Relaxed point defects in Cd2Ge2As3P (C2)

Each is one defect in a periodic cell, named by the atoms that it adds and removes. Nearby atoms may have rearranged, and its site needn't be the most stable one. Unless it was free, the lattice is the bulk crystal's, which may come from another functional.

Se in place of one As atom (As17Cd12Ge12P6Se, charge -1), relaxed in r2SCAN+rVV10:
48
Lattice="-3.5676 8.8811 -5.2092 3.5676 8.8811 5.2092 5.4028 0 -10.4432" pbc="T T T"
As 3.028 10.289 -11.956
Cd 0.988 8.903 -11.118
As 5.341 13.596 -10.475
Cd 3.512 5.938 -9.814
Cd 3.539 11.681 -9.734
As 1.535 7.477 -8.989
Ge 5.919 8.941 -8.461
Ge 5.929 14.869 -8.501
P 3.926 4.304 -7.934
P 4.068 10.189 -7.752
P 4.087 16.157 -7.839
Ge 2.203 14.887 -7.252
Ge 2.134 3.106 -7.215
Ge 6.156 3.79 -7.203
Ge 2.162 8.966 -7.177
As 6.589 7.434 -6.699
As 0.307 10.445 -6.662
As 6.589 13.337 -6.726
Cd 4.43 5.951 -6.01
Cd -1.747 8.95 -5.898
Cd 4.591 11.845 -5.862
As 2.689 1.771 -5.242
As 2.632 7.651 -5.184
As 2.717 13.606 -5.227
Cd 7.191 8.893 -4.598
Cd 0.788 5.857 -4.529
Cd 0.852 11.861 -4.507
As 5.121 4.494 -3.847
As -1.173 7.438 -3.811
As 5.141 10.38 -3.754
As -1.18 13.321 -3.712
Ge 3.244 3.071 -3.254
Ge 3.244 8.955 -3.231
Ge 3.232 14.928 -3.241
P 1.35 4.276 -2.611
P 1.372 10.2 -2.622
P 1.394 16.227 -2.62
Ge -0.521 2.981 -2.068
Ge -0.448 14.929 -2.069
Ge -0.475 8.913 -1.991
As 3.867 7.403 -1.471
As 3.787 13.363 -1.47
Cd 1.896 5.838 -0.653
Cd 1.766 11.862 -0.721
Se 0.032 1.919 0.014
As 0.043 7.608 -0.007
Cd 4.414 8.884 0.632
As 2.368 10.381 1.36

Se in place of one As atom (As35Cd24Ge24P12Se, charge +1), relaxed in r2SCAN+rVV10:
96
Lattice="-0.8662 8.8811 -10.4308 12.538 -5.9207 -0.0247 -7.1352 -5.9207 -10.4184" pbc="T T T"
As 0.67 -1.388 -19.435
As -5.626 1.555 -19.408
Ge 1.306 0.074 -17.6
Ge -4.941 3.038 -17.606
As 5.711 -1.444 -17.077
As -0.55 1.546 -17.079
Cd 3.689 -2.966 -16.359
Cd -2.55 0.003 -16.373
As 1.831 -1.251 -15.632
As -4.432 1.706 -15.632
Cd -0.061 -2.958 -14.926
Cd -6.334 0.015 -14.921
Cd 6.206 0.013 -14.93
Cd -0.056 2.964 -14.925
As 4.22 -4.37 -14.208
As -2.045 -1.404 -14.21
As 4.22 1.559 -14.223
As -2.048 4.509 -14.214
Ge 2.357 -5.836 -13.679
Ge -3.893 -2.885 -13.681
Ge 2.371 0.087 -13.67
Ge -3.9 3.041 -13.664
P 6.757 -1.632 -13.059
P 0.475 -4.594 -13.036
P -5.763 -1.623 -13.027
P 0.485 1.326 -13.044
Ge 4.856 -8.745 -12.521
Ge -1.402 -5.848 -12.398
Ge 4.876 -2.872 -12.409
Ge -1.389 0.078 -12.399
Ge 4.877 3.04 -12.411
Ge -1.386 5.981 -12.403
As 3.002 -7.334 -11.858
As -3.261 -4.363 -11.854
As 3.017 -1.41 -11.868
As -3.246 1.546 -11.859
As 9.302 1.543 -11.897
As 3.018 4.507 -11.873
Cd 0.992 -8.879 -11.168
Cd -5.195 -5.984 -11.17
Cd 7.28 -5.888 -11.17
Cd 1.015 -2.947 -11.165
Cd 7.289 0.011 -11.177
Cd 1.02 2.965 -11.167
Se 5.405 -10.05 -10.439
As -0.875 -7.172 -10.424
As 5.406 -4.196 -10.436
As -0.863 -1.246 -10.424
As 5.408 1.708 -10.443
As -0.865 4.661 -10.424
Cd 3.517 -5.886 -9.721
Cd -2.735 -2.958 -9.699
Cd 3.517 0.008 -9.718
Cd 9.717 2.896 -9.713
Cd -2.76 2.964 -9.701
Cd 3.503 5.928 -9.721
As 7.805 -7.326 -9.022
As 1.518 -4.362 -9.005
As 7.796 -1.402 -9.018
As 1.528 1.555 -9.007
Ge -0.325 -5.843 -8.458
Ge 5.943 -2.869 -8.466
Ge -0.324 0.085 -8.456
Ge 5.949 3.041 -8.478
Ge -0.333 5.985 -8.452
Ge 5.953 -8.741 -8.361
P 4.034 -7.54 -7.836
P -2.204 -4.595 -7.819
P 4.058 -1.631 -7.837
P -2.211 1.323 -7.82
P 10.335 1.313 -7.825
P 4.067 4.291 -7.842
Ge 8.448 -5.838 -7.195
Ge 2.185 -2.882 -7.196
Ge 8.44 0.075 -7.201
Ge 2.191 3.036 -7.202
As 6.587 -4.373 -6.666
As 0.319 -1.423 -6.663
As 6.589 1.551 -6.665
As 0.333 4.5 -6.648
Cd 10.854 -2.943 -5.977
Cd 4.59 0.008 -5.96
Cd 4.588 -5.899 -5.943
Cd -1.679 -2.952 -5.938
As 8.972 -7.177 -5.23
As 2.694 -4.211 -5.221
As 8.969 -1.253 -5.227
As 2.709 1.709 -5.228
Cd 7.072 -2.951 -4.513
Cd 0.835 -0.006 -4.525
As 11.367 -4.395 -3.824
As 5.087 -1.401 -3.796
Ge 9.488 -5.839 -3.26
Ge 3.244 -2.885 -3.254
P 7.615 -4.591 -2.631
P 1.344 -1.648 -2.639

Se in place of one As atom (As17Cd12Ge12P6Se, charge -1), loosely relaxed in HSE06:
48
Lattice="-3.5676 8.8811 -5.2092 3.5676 8.8811 5.2092 5.4028 0 -10.4432" pbc="T T T"
As 3.04 10.301 -11.943
Cd 0.995 8.906 -11.121
As 5.342 13.613 -10.478
Cd 3.511 5.938 -9.816
Cd 3.546 11.697 -9.732
As 1.532 7.478 -8.985
Ge 5.932 8.937 -8.45
Ge 5.928 14.87 -8.497
P 3.93 4.301 -7.931
P 4.073 10.175 -7.757
P 4.078 16.15 -7.849
Ge 2.198 14.884 -7.251
Ge 2.135 3.111 -7.215
Ge 6.161 3.795 -7.207
Ge 2.157 8.974 -7.18
As 6.582 7.413 -6.695
As 0.299 10.447 -6.659
As 6.593 13.334 -6.73
Cd 4.431 5.945 -6
Cd -1.748 8.949 -5.899
Cd 4.594 11.844 -5.867
As 2.692 1.782 -5.243
As 2.633 7.666 -5.188
As 2.719 13.611 -5.231
Cd 7.182 8.899 -4.608
Cd 0.79 5.86 -4.527
Cd 0.849 11.862 -4.505
As 5.126 4.495 -3.848
As -1.177 7.438 -3.811
As 5.142 10.386 -3.752
As -1.178 13.321 -3.71
Ge 3.251 3.074 -3.253
Ge 3.246 8.959 -3.232
Ge 3.236 14.922 -3.244
P 1.343 4.251 -2.606
P 1.362 10.181 -2.624
P 1.396 16.209 -2.62
Ge -0.531 2.963 -2.064
Ge -0.455 14.926 -2.069
Ge -0.486 8.905 -1.987
As 3.867 7.406 -1.472
As 3.792 13.368 -1.467
Cd 1.892 5.837 -0.652
Cd 1.766 11.866 -0.732
Se 0.039 1.931 0.015
As 0.045 7.619 0.001
Cd 4.414 8.885 0.632
As 2.364 10.386 1.344

Te in place of one Ge atom (As18Cd12Ge11P6Te), relaxed in r2SCAN+rVV10:
48
Lattice="-3.5676 8.8811 -5.2092 3.5676 8.8811 5.2092 5.4028 0 -10.4432" pbc="T T T"
As 3.176 10.145 -11.606
Cd 0.924 8.821 -11.139
As 5.488 2.053 -10.281
Cd 3.497 5.879 -9.966
Cd 3.66 11.821 -9.534
As 1.554 7.409 -9.011
Ge 5.957 8.943 -8.462
Ge 5.921 14.9 -8.471
P 4.045 16.173 -7.905
P 3.762 4.51 -7.833
P 4.114 10.166 -7.69
Te 6.089 3.628 -7.354
Ge 2.184 14.907 -7.255
Ge 2.096 3.03 -7.22
Ge 2.18 8.953 -7.235
As 6.565 13.267 -6.807
As 6.597 7.42 -6.696
As 0.273 10.364 -6.745
Cd 4.426 6.078 -5.865
Cd -1.905 9.047 -5.875
Cd 4.56 11.87 -5.796
As 2.726 1.767 -5.244
As 2.554 7.709 -5.175
As 2.648 13.611 -5.228
Cd 7.372 8.974 -4.681
Cd 0.774 5.847 -4.557
Cd 0.893 11.717 -4.61
As -1.191 7.442 -3.868
As 5.12 4.502 -3.831
As 5.19 10.322 -3.777
As -1.051 13.348 -3.779
Ge 3.237 3.082 -3.254
Ge 3.244 8.98 -3.227
Ge 3.217 14.91 -3.236
P 1.319 4.267 -2.653
P 1.382 10.23 -2.609
P 1.421 16.243 -2.591
Ge -0.406 8.855 -2.071
Ge -0.484 2.911 -1.993
Ge -0.421 14.951 -2.042
As 3.845 7.41 -1.467
As 3.783 13.335 -1.482
Cd 1.827 5.849 -0.73
Cd 1.774 11.838 -0.679
As 0.001 7.622 -0.005
As -0.002 13.627 -0.021
Cd 4.443 8.867 0.633
As 2.41 10.364 1.369

Te in place of one Ge atom (As18Cd12Ge11P6Te, charge -2), loosely relaxed in r2SCAN+rVV10:
48
Lattice="-3.5676 8.8811 -5.2092 3.5676 8.8811 5.2092 5.4028 0 -10.4432" pbc="T T T"
As 3.263 10.454 -12.224
As 3.024 4.478 -11.913
Cd 1.23 9.133 -11.307
As 5.228 1.772 -10.499
As 5.174 13.606 -10.395
Cd 3.228 6.249 -9.927
Cd 3.411 11.554 -9.883
As 1.334 7.777 -8.969
As 1.575 13.295 -9.026
Te 5.418 3.738 -8.742
Ge 5.937 8.841 -8.479
Ge 5.908 14.866 -8.487
P 3.226 4.605 -7.902
P 4.089 10.148 -7.839
P 4.108 16.196 -7.814
Ge 2.288 14.86 -7.229
Ge 2.18 9.008 -7.094
Ge 1.822 3.048 -7.029
As 6.576 7.316 -6.712
As 0.426 10.579 -6.477
Cd 4.507 5.774 -6.005
Cd 4.779 11.624 -5.898
Cd -1.589 9.084 -5.646
As 2.708 1.694 -5.208
As 2.738 7.569 -5.201
As 3.228 13.777 -5.246
Cd 7.044 8.783 -4.574
Cd 0.837 5.855 -4.485
Cd 1.497 11.98 -4.483
As -1.128 7.38 -3.707
As 5.056 10.322 -3.646
As -0.618 13.133 -3.534
Ge 3.25 3.009 -3.204
Ge 3.244 8.807 -3.164
Ge 3.206 15.028 -3.135
P 1.374 10.024 -2.654
P 1.386 4.256 -2.569
P 1.409 16.348 -2.436
Ge -0.543 3.006 -2.108
Ge -0.365 14.918 -1.999
Ge -0.451 8.771 -1.811
As 3.913 7.284 -1.395
As 3.516 13.384 -1.347
Cd 1.479 11.781 -0.78
Cd 2.139 5.526 -0.445
As 0.185 7.364 0.065
Cd 4.404 8.833 0.691
As 2.329 10.369 1.314

Te in place of one Ge atom (As18Cd12Ge11P6Te, charge -1, atomic moments summing to 0.6 μB), relaxed in r2SCAN+rVV10:
48
Lattice="-3.5676 8.8811 -5.2092 3.5676 8.8811 5.2092 5.4028 0 -10.4432" pbc="T T T"
As 3.269 10.071 -11.487
Cd 0.964 8.854 -11.174
As 5.351 13.642 -10.465
Cd 3.452 5.935 -9.984
Cd 3.646 11.835 -9.534
As 1.505 7.462 -9.013
Ge 5.952 8.921 -8.475
Ge 5.931 14.902 -8.492
P 4.061 16.179 -7.909
P 3.655 4.639 -7.833
P 4.122 10.163 -7.69
Te 5.969 3.47 -7.47
Ge 2.062 3.122 -7.22
Ge 2.182 8.961 -7.219
Ge 2.206 14.909 -7.248
As 6.585 13.283 -6.822
As 6.606 7.447 -6.677
As 0.285 10.387 -6.722
Cd 4.484 6.057 -5.869
Cd -1.894 9.05 -5.871
Cd 4.603 11.867 -5.804
As 2.736 1.787 -5.288
As 2.597 7.696 -5.176
As 2.687 13.613 -5.221
Cd 7.364 9.006 -4.667
Cd 0.784 5.867 -4.572
Cd 0.902 11.746 -4.581
As -1.178 7.45 -3.851
As 5.123 4.5 -3.817
As 5.183 10.355 -3.745
As -1.054 13.318 -3.71
Ge 3.238 3.066 -3.272
Ge 3.246 8.981 -3.224
Ge 3.203 14.928 -3.222
P 1.329 4.264 -2.682
P 1.357 10.184 -2.614
P 1.396 16.257 -2.595
Ge -0.485 2.902 -2.046
Ge -0.388 8.776 -1.985
Ge -0.446 14.956 -2.04
As 3.868 7.407 -1.465
As 3.696 13.339 -1.461
Cd 1.932 5.749 -0.71
Cd 1.683 11.831 -0.716
As 0.11 7.501 0.022
As 0.08 2.069 0.116
Cd 4.451 8.897 0.625
As 2.379 10.367 1.319

Te in place of one Ge atom (As18Cd12Ge11P6Te, charge +1, atomic moments summing to 0.6 μB), relaxed in r2SCAN+rVV10:
48
Lattice="-3.5676 8.8811 -5.2092 3.5676 8.8811 5.2092 5.4028 0 -10.4432" pbc="T T T"
As 3.014 4.501 -11.907
As 3.12 10.307 -11.701
Cd 0.976 8.873 -11.155
As 5.389 13.593 -10.436
Cd 3.448 5.967 -9.784
Cd 3.551 11.891 -9.627
As 1.485 7.493 -8.984
Te 5.921 3.089 -8.48
Ge 5.932 8.949 -8.476
Ge 5.925 14.903 -8.471
P 3.783 4.424 -7.781
P 4.065 10.179 -7.82
P 4.049 16.133 -7.831
Ge 2.176 8.965 -7.189
Ge 2.183 14.893 -7.186
Ge 2.036 3.052 -7.149
As 6.573 7.435 -6.694
As 0.348 10.461 -6.668
Cd 4.606 11.83 -5.961
Cd 4.553 5.957 -5.899
Cd -1.604 8.9 -5.939
As 2.705 1.737 -5.224
As 2.669 7.646 -5.209
As 2.766 13.58 -5.226
Cd 0.804 5.922 -4.491
Cd 6.979 8.828 -4.502
Cd 0.996 11.769 -4.509
As 5.09 4.522 -3.778
As -1.19 7.472 -3.778
As 5.053 10.448 -3.776
As -0.865 13.493 -3.829
Ge 3.231 3.062 -3.256
Ge 3.234 8.952 -3.245
Ge 3.221 14.895 -3.237
P 1.354 4.288 -2.615
P 1.365 10.167 -2.59
P 1.389 16.183 -2.61
Ge -0.544 3.056 -2.066
Ge -0.463 8.881 -1.956
Ge -0.462 14.952 -1.95
As 3.907 7.48 -1.448
As 3.769 13.402 -1.415
Cd 1.922 5.926 -0.758
Cd 1.793 11.838 -0.732
As -0.099 1.578 -0.19
As 0.027 7.575 0.023
Cd 4.408 8.901 0.7
As 2.369 10.409 1.381

Te in place of one Ge atom (As36Cd24Ge23P12Te, charge +2), relaxed in r2SCAN+rVV10:
96
Lattice="-0.8662 8.8811 -10.4308 12.538 -5.9207 -0.0247 -7.1352 -5.9207 -10.4184" pbc="T T T"
As 0.62 -1.398 -19.443
As -5.618 1.554 -19.436
Ge 1.229 0.028 -17.589
Ge -4.883 2.974 -17.625
As -0.568 1.559 -17.058
As 5.812 -1.52 -16.916
Cd 3.678 -2.996 -16.367
Cd -2.558 -0.02 -16.373
As 1.847 -1.262 -15.635
As -4.426 1.7 -15.611
Cd -0.063 -2.961 -14.938
Cd -6.324 -0.003 -14.915
Cd -0.055 2.972 -14.905
Cd 6.251 0.088 -14.841
As 4.232 -4.382 -14.212
As -2.04 -1.405 -14.208
As 4.208 1.559 -14.21
As -2.039 4.525 -14.198
Ge 2.352 -5.827 -13.689
Ge -3.893 -2.878 -13.685
Ge 2.367 0.076 -13.665
Ge -3.884 3.055 -13.657
P 0.476 -4.587 -13.047
P -5.763 -1.628 -13.023
P 6.758 -1.644 -13.045
P 0.491 1.324 -13.04
Ge 4.856 -8.752 -12.501
Ge -1.385 -5.858 -12.415
Ge 4.872 -2.885 -12.412
Ge -1.387 0.082 -12.408
Ge 4.875 3.046 -12.403
Ge -1.374 6.002 -12.391
As 2.992 -7.339 -11.893
As -3.245 -4.383 -11.889
As 3.018 -1.416 -11.861
As 9.292 1.539 -11.901
As -3.227 1.564 -11.857
As 3.013 4.503 -11.873
Cd 0.991 -8.875 -11.178
Cd -5.21 -5.94 -11.179
Cd 7.282 -5.861 -11.219
Cd 1.008 -2.95 -11.174
Cd 7.282 0.009 -11.164
Cd 1.018 2.967 -11.162
As 5.288 -10.244 -10.598
As -0.876 -7.176 -10.433
As 5.412 -4.202 -10.434
As -0.867 -1.227 -10.42
As 5.4 1.703 -10.445
As -0.854 4.676 -10.423
Cd 3.476 -5.852 -9.802
Cd -2.639 -3.056 -9.741
Cd 3.516 0.005 -9.71
Cd 9.667 2.888 -9.694
Cd -2.748 2.987 -9.704
Cd 3.51 5.917 -9.725
As 1.507 -4.348 -9
As 7.801 -1.403 -9.013
As -4.514 -1.321 -9.042
As 1.532 1.559 -9.004
Te 5.944 -8.792 -8.474
Ge -0.311 -5.862 -8.469
Ge 5.948 -2.866 -8.469
Ge 5.92 3.028 -8.473
Ge -0.327 5.996 -8.452
Ge -0.313 0.093 -8.444
P 3.883 -7.453 -7.817
P -2.175 -4.612 -7.797
P 4.064 -1.636 -7.835
P 10.325 1.307 -7.835
P -2.187 1.353 -7.823
P 4.052 4.285 -7.843
Ge 2.192 -2.879 -7.191
Ge 8.434 0.073 -7.193
Ge 2.182 3.039 -7.194
Ge 8.491 -5.787 -7.15
As 6.582 -4.381 -6.673
As 0.333 -1.416 -6.657
As 6.58 1.546 -6.666
As 0.335 4.513 -6.648
Cd 10.859 -2.913 -5.974
Cd 4.58 0.009 -5.957
Cd 4.582 -5.875 -5.9
Cd -1.647 -2.957 -5.93
As 9.015 -7.167 -5.223
As 2.683 -4.2 -5.209
As 8.959 -1.253 -5.225
As 2.701 1.71 -5.224
Cd 7.075 -2.959 -4.511
Cd 0.829 -0.001 -4.508
As 11.367 -4.378 -3.836
As 5.091 -1.408 -3.808
Ge 9.505 -5.821 -3.251
Ge 3.25 -2.879 -3.244
P 7.615 -4.596 -2.633
P 1.36 -1.641 -2.63

Te in place of one Ge atom (As18Cd12Ge11P6Te, charge +2), relaxed in HSE06:
48
Lattice="-3.5676 8.8811 -5.2092 3.5676 8.8811 5.2092 5.4028 0 -10.4432" pbc="T T T"
As 3.113 10.334 -11.719
Cd 0.976 8.857 -11.133
As 5.287 1.631 -10.603
As 5.399 7.636 -10.421
Cd 3.471 5.96 -9.796
Cd 3.557 11.93 -9.63
As 1.502 7.461 -8.976
Te 5.931 3.037 -8.477
Ge 5.928 8.981 -8.471
Ge 5.918 14.911 -8.464
P 3.917 4.367 -7.817
P 4.045 10.188 -7.835
P 4.041 16.124 -7.821
Ge 2.109 3.005 -7.178
Ge 2.174 8.957 -7.196
Ge 2.164 14.894 -7.188
As 6.585 7.459 -6.697
As 0.323 10.428 -6.689
As 6.546 13.387 -6.694
As 0.313 4.522 -6.649
Cd 4.544 11.844 -5.96
Cd 4.586 5.964 -5.893
Cd -1.638 8.881 -5.948
As 2.715 1.732 -5.216
As 2.682 7.649 -5.221
As 2.686 13.58 -5.218
Cd 0.811 5.938 -4.492
Cd 6.977 8.822 -4.483
Cd 0.926 11.745 -4.526
As 5.079 4.522 -3.771
As -1.198 7.477 -3.779
As 5.05 10.439 -3.798
As -0.98 13.462 -3.801
Ge 3.227 3.062 -3.252
Ge 3.232 8.95 -3.252
Ge 3.224 14.879 -3.241
P 1.355 4.299 -2.61
P 1.383 10.192 -2.585
P 1.369 16.139 -2.625
Ge -0.556 3.107 -2.055
Ge -0.449 8.911 -1.991
Ge -0.479 14.935 -1.915
As 3.894 7.48 -1.452
Cd 1.878 5.963 -0.758
Cd 1.9 11.842 -0.711
As 0.04 13.576 0.014
Cd 4.41 8.891 0.693
As 2.396 10.408 1.433

Te in place of one Ge atom (As18Cd12Ge11P6Te, charge +1, atomic moments summing to 0.5 μB), loosely relaxed in HSE06:
48
Lattice="-3.5676 8.8811 -5.2092 3.5676 8.8811 5.2092 5.4028 0 -10.4432" pbc="T T T"
As 3.009 4.5 -11.911
As 3.105 10.323 -11.737
Cd 0.973 8.878 -11.154
As 5.383 13.604 -10.44
Cd 3.451 5.966 -9.79
Cd 3.545 11.885 -9.647
As 1.49 7.492 -8.985
Te 5.93 3.085 -8.477
Ge 5.938 8.953 -8.476
Ge 5.929 14.904 -8.473
P 3.809 4.404 -7.794
P 4.065 10.172 -7.825
P 4.051 16.124 -7.832
Ge 2.048 3.058 -7.156
Ge 2.175 8.967 -7.192
Ge 2.179 14.894 -7.19
As 6.566 7.437 -6.696
As 0.346 10.458 -6.668
Cd 4.606 11.828 -5.954
Cd 4.549 5.95 -5.899
Cd -1.607 8.903 -5.931
As 2.703 1.75 -5.224
As 2.672 7.656 -5.212
As 2.765 13.596 -5.225
Cd 0.807 5.918 -4.5
Cd 6.984 8.832 -4.506
Cd 0.996 11.769 -4.512
As 5.095 4.519 -3.778
As -1.183 7.469 -3.777
As 5.056 10.445 -3.77
As -0.887 13.467 -3.814
Ge 3.237 3.065 -3.254
Ge 3.239 8.95 -3.244
Ge 3.224 14.898 -3.234
P 1.357 4.278 -2.611
P 1.366 10.154 -2.589
P 1.383 16.17 -2.606
Ge -0.542 3.06 -2.05
Ge -0.474 8.891 -1.963
Ge -0.476 14.947 -1.956
As 3.9 7.473 -1.446
As 3.77 13.394 -1.422
Cd 1.918 5.92 -0.74
Cd 1.788 11.836 -0.723
As -0.087 1.609 -0.156
As 0.022 7.593 0.019
Cd 4.408 8.899 0.699
As 2.378 10.411 1.395

Te in place of one Ge atom (As18Cd12Ge11P6Te), relaxed in HSE06:
48
Lattice="-3.5676 8.8811 -5.2092 3.5676 8.8811 5.2092 5.4028 0 -10.4432" pbc="T T T"
As 3.176 10.176 -11.617
Cd 0.937 8.823 -11.144
As 5.485 2.038 -10.272
Cd 3.493 5.886 -9.952
Cd 3.656 11.835 -9.534
As 1.548 7.415 -9.001
Ge 5.958 8.938 -8.468
Ge 5.92 14.894 -8.471
P 4.044 16.164 -7.908
P 3.792 4.475 -7.837
P 4.114 10.156 -7.705
Te 6.112 3.647 -7.356
Ge 2.101 3.027 -7.211
Ge 2.18 8.956 -7.227
Ge 2.186 14.904 -7.249
As 6.582 13.273 -6.802
As 6.59 7.417 -6.7
As 0.279 10.369 -6.744
Cd 4.433 6.064 -5.869
Cd -1.892 9.045 -5.887
Cd 4.573 11.868 -5.815
As 2.725 1.763 -5.24
As 2.566 7.708 -5.179
As 2.654 13.608 -5.231
Cd 7.337 8.98 -4.678
Cd 0.883 11.724 -4.604
Cd 0.772 5.856 -4.547
As -1.201 7.446 -3.864
As 5.118 4.504 -3.83
As 5.173 10.335 -3.773
As -1.058 13.359 -3.771
Ge 3.24 3.079 -3.257
Ge 3.242 8.976 -3.231
Ge 3.215 14.906 -3.244
P 1.319 4.248 -2.651
P 1.376 10.213 -2.615
P 1.411 16.223 -2.595
Ge -0.418 8.858 -2.068
Ge -0.484 2.899 -1.977
Ge -0.435 14.95 -2.03
As 3.852 7.412 -1.47
As 3.799 13.348 -1.484
Cd 1.825 5.852 -0.741
Cd 1.79 11.84 -0.692
As -0.005 7.628 -0.009
As 0 13.628 -0.024
Cd 4.426 8.873 0.639
As 2.398 10.377 1.376

Te in place of one Ge atom (As18Cd12Ge11P6Te, charge -1, atomic moments summing to 0.5 μB), relaxed in HSE06:
48
Lattice="-3.5676 8.8811 -5.2092 3.5676 8.8811 5.2092 5.4028 0 -10.4432" pbc="T T T"
As 3.278 10.099 -11.509
Cd 0.986 8.864 -11.178
As 5.363 13.646 -10.463
Cd 3.446 5.945 -9.975
Cd 3.64 11.847 -9.544
As 1.496 7.468 -9.004
Ge 5.956 8.918 -8.478
Ge 5.93 14.901 -8.487
P 4.058 16.172 -7.909
P 3.681 4.614 -7.839
P 4.121 10.154 -7.708
Te 5.978 3.481 -7.471
Ge 2.071 3.121 -7.214
Ge 2.183 8.963 -7.213
Ge 2.204 14.908 -7.24
As 6.593 13.286 -6.817
As 6.6 7.448 -6.676
As 0.291 10.39 -6.722
Cd 4.491 6.044 -5.872
Cd -1.879 9.043 -5.885
Cd 4.607 11.861 -5.818
As 2.74 1.788 -5.285
As 2.608 7.698 -5.179
As 2.684 13.609 -5.223
Cd 7.338 9.016 -4.663
Cd 0.781 5.877 -4.564
Cd 0.881 11.751 -4.572
As 5.122 4.504 -3.814
As -1.186 7.454 -3.845
As 5.173 10.365 -3.74
As -1.076 13.321 -3.687
Ge 3.243 3.063 -3.272
Ge 3.249 8.977 -3.226
Ge 3.199 14.922 -3.231
P 1.329 4.247 -2.68
P 1.357 10.167 -2.618
P 1.386 16.235 -2.6
Ge -0.489 2.895 -2.038
Ge -0.392 8.778 -1.984
Ge -0.461 14.954 -2.024
As 3.867 7.406 -1.466
As 3.715 13.352 -1.464
Cd 1.923 5.741 -0.705
Cd 1.702 11.833 -0.728
As 0.105 7.51 0.02
As 0.084 2.053 0.106
Cd 4.44 8.901 0.626
As 2.372 10.376 1.323

Te in place of one Ge atom (As18Cd12Ge11P6Te, charge -2), relaxed in HSE06:
48
Lattice="-3.5676 8.8811 -5.2092 3.5676 8.8811 5.2092 5.4028 0 -10.4432" pbc="T T T"
As 3.261 10.429 -12.211
As 3.028 4.489 -11.925
Cd 1.221 9.111 -11.297
As 5.219 1.782 -10.483
As 5.185 13.609 -10.417
Cd 3.246 6.219 -9.922
Cd 3.429 11.567 -9.881
As 1.347 7.745 -8.973
As 1.582 13.301 -9.021
Te 5.435 3.717 -8.746
Ge 5.938 8.848 -8.468
Ge 5.915 14.866 -8.504
P 3.263 4.569 -7.912
P 4.089 10.146 -7.826
P 4.11 16.173 -7.816
Ge 2.283 14.859 -7.224
Ge 2.18 9.002 -7.105
Ge 1.843 3.042 -7.037
As 6.59 7.314 -6.716
As 0.425 10.569 -6.502
Cd 4.509 5.784 -6.006
Cd 4.782 11.656 -5.896
Cd -1.594 9.091 -5.652
As 2.717 1.698 -5.205
As 2.727 7.578 -5.2
As 3.168 13.746 -5.24
Cd 7.038 8.782 -4.569
Cd 0.823 5.857 -4.49
Cd 1.419 11.96 -4.46
As -1.132 7.398 -3.698
As 5.05 10.332 -3.652
As -0.663 13.158 -3.539
Ge 3.254 3.02 -3.21
Ge 3.236 8.823 -3.172
Ge 3.21 15.017 -3.153
P 1.39 4.256 -2.562
P 1.358 10.018 -2.634
P 1.423 16.34 -2.446
Ge -0.538 3.013 -2.09
Ge -0.357 14.92 -2.013
Ge -0.456 8.767 -1.792
As 3.922 7.307 -1.41
As 3.544 13.38 -1.372
Cd 1.508 11.788 -0.772
Cd 2.134 5.568 -0.448
As 0.178 7.372 0.082
Cd 4.405 8.842 0.694
As 2.329 10.376 1.337

Lu in place of one Cd atom (As18Cd11Ge12LuP6, charge +1), loosely relaxed in r2SCAN+rVV10:
48
Lattice="-3.5676 8.8811 -5.2092 3.5676 8.8811 5.2092 5.4028 0 -10.4432" pbc="T T T"
As 3.011 4.496 -11.876
As 3.056 10.472 -11.945
Lu 0.958 8.933 -11.196
As 5.382 7.654 -10.42
Cd 3.462 5.973 -9.747
Cd 3.498 11.829 -9.703
As 1.453 7.506 -8.958
Ge 5.913 3.123 -8.502
Ge 5.959 14.823 -8.507
Ge 5.936 8.978 -8.446
P 4.027 4.348 -7.852
P 4.05 10.212 -7.823
P 4.056 16.021 -7.848
Ge 2.15 3.104 -7.23
Ge 2.17 8.999 -7.162
Ge 2.142 14.836 -7.199
As 0.283 4.521 -6.668
As 6.592 7.485 -6.637
As 0.303 10.451 -6.633
Cd 4.581 5.95 -5.951
Cd -1.682 8.888 -5.932
Cd 4.581 11.839 -5.936
As 2.643 1.829 -5.205
As 2.693 7.639 -5.22
As 2.677 13.53 -5.216
Cd 0.82 5.917 -4.504
Cd 7.132 8.881 -4.472
Cd 0.781 11.847 -4.456
As 5.056 4.497 -3.805
As -1.186 7.453 -3.786
As 5.109 10.422 -3.779
Ge 3.235 8.966 -3.258
Ge 3.175 14.875 -3.257
Ge 3.194 3.085 -3.195
P 1.321 4.321 -2.582
P 1.36 10.195 -2.61
P 1.334 16.142 -2.604
Ge -0.528 3.043 -1.958
Ge -0.503 8.939 -1.984
Ge -0.534 14.901 -1.958
As 3.896 7.473 -1.459
Cd 1.866 5.973 -0.726
Cd 1.885 11.821 -0.725
As 0.014 1.73 0.015
As -0.01 13.514 -0.028
Cd 4.388 8.884 0.709
As 2.382 4.564 1.428
As 2.394 10.432 1.444
